Relaxed surfaces of Hf4C2GaIn (R3m)

Miller indices refer to the conventional cell with roughly a = 3.3 Å, c = 42.9 Å. A slab's termination, or an adsorbate's site, needn't be the most stable one. Unless it was free, the lattice is the bulk crystal's, which may come from another functional.

A (0001) slab (2 C, 1 Ga, 4 Hf and 1 In atoms), relaxed in r2SCAN with the first 3 atoms held:
8
Lattice="3.2787 0 0 -1.6393 2.8394 0 0 0 27.0267" pbc="T T F"
C 0 0 11.435
Hf 0 1.893 12.621
Ga 1.639 0.946 14.858
Hf 0 0 7.504
C 0 1.893 8.653
Hf 1.639 0.946 10.06
Hf 0 1.893 17.062
In 0 0 19.516

A (10-14) slab (8 C, 4 Ga, 16 Hf and 4 In atoms), relaxed in r2SCAN with the first 12 atoms held:
32
Lattice="3.2787 0 0 0 15.0231 0 0 0 26.2518" pbc="T T F"
C 1.639 12.006 11.156
Hf 0 13.6 11.719
Hf 0 5.825 11.787
C 1.639 0.151 12.287
Hf 0 1.537 12.904
In 0 8.697 12.996
Ga 1.639 3.94 13.256
Hf 1.639 11.366 13.279
C 0 12.722 13.904
Hf 1.639 6.541 14.535
Hf 1.639 14.315 14.467
C 0 0.867 15.035
In 0 7.211 7.703
Hf 1.639 9.932 7.882
C 0 11.27 8.356
Hf 1.639 12.846 9.086
Hf 1.639 5.089 9.3
C 0 14.42 9.503
Hf 1.639 0.77 10.134
In 1.639 7.998 10.295
Ga 0 3.161 10.556
Hf 0 10.609 10.552
Hf 1.639 2.285 15.62
Ga 0 4.58 15.734
In 1.639 9.523 15.801
Hf 0 12.152 16.067
C 1.639 13.483 16.689
Hf 0 7.27 16.982
Hf 0 0.046 17.115
C 1.639 1.564 17.832
Ga 1.639 5.23 17.831
Hf 0 2.959 18.23

A (10-17) slab (8 C, 4 Ga, 16 Hf and 4 In atoms), relaxed in r2SCAN with the first 13 atoms held:
32
Lattice="3.2787 0 0 -1.6393 15.9767 0 0 0 24.589" pbc="T T F"
Hf 1.639 10.519 10.6
In 0 7.841 10.78
C 0 11.963 10.982
Hf 1.639 13.629 11.263
C 0 15.278 11.552
Hf 0 0.772 11.921
Ga 1.639 3.2 11.855
Hf 1.639 5.982 12.668
Hf 0 11.697 13.184
In 1.639 9.019 13.364
C 1.639 13.14 13.566
Hf 0 14.806 13.847
C 0 0.478 14.136
Hf 1.639 3.707 7.917
In 1.639 6.778 8.127
Hf 0 9.414 8.092
C 1.639 10.812 8.319
Hf 0 12.464 8.792
C 1.639 14.085 8.939
Ga 0 1.955 9.343
Hf 0 15.537 9.331
Hf 0 4.833 10.05
Ga 0 4.279 14.227
Hf 1.639 1.979 14.486
Hf 0 7.121 15.147
Hf 1.639 12.916 15.792
In 0 10.118 15.936
Ga 1.639 5.193 16.204
C 0 14.331 16.175
Hf 0 0 16.328
C 1.639 1.6 16.787
Hf 0 3.046 16.951

A (1 0 -1 10) slab (10 C, 5 Ga, 20 Hf and 5 In atoms), relaxed in r2SCAN with the first 8 atoms held:
40
Lattice="3.2787 0 0 0 17.3477 0 0 0 25.1438" pbc="T T F"
Ga 0 7.13 12.259
Hf 1.639 15.73 12.308
Hf 1.639 1.556 12.5
C 0 3.229 12.54
C 0 17.214 12.471
Hf 0 10.002 12.648
Hf 1.639 4.739 12.686
In 0 13.108 12.885
Hf 1.639 12.742 7.604
C 0 14.162 7.627
Ga 0 4.327 7.723
C 0 0.155 7.757
Hf 1.639 15.855 7.847
Hf 1.639 1.619 7.954
Hf 0 7.081 8.104
In 0 10.152 8.054
Ga 1.639 5.569 9.939
Hf 0 14.175 9.93
Hf 0 0.001 10.142
C 1.639 15.697 10.072
C 1.639 1.678 10.159
Hf 1.639 8.455 10.202
Hf 0 3.174 10.334
In 1.639 11.558 10.482
Ga 1.639 8.688 14.638
Hf 0 17.297 14.683
C 1.639 1.417 14.869
Hf 0 3.108 14.865
C 1.639 4.756 14.937
Hf 0 6.298 15.038
Hf 1.639 11.615 15.029
In 1.639 14.694 15.233
Ga 0 9.994 16.748
Hf 1.639 1.514 17.087
Hf 1.639 4.62 17.16
Hf 0 12.886 17.156
C 0 2.969 17.257
C 0 6.286 17.348
Hf 1.639 7.738 17.363
In 0 16.031 17.615
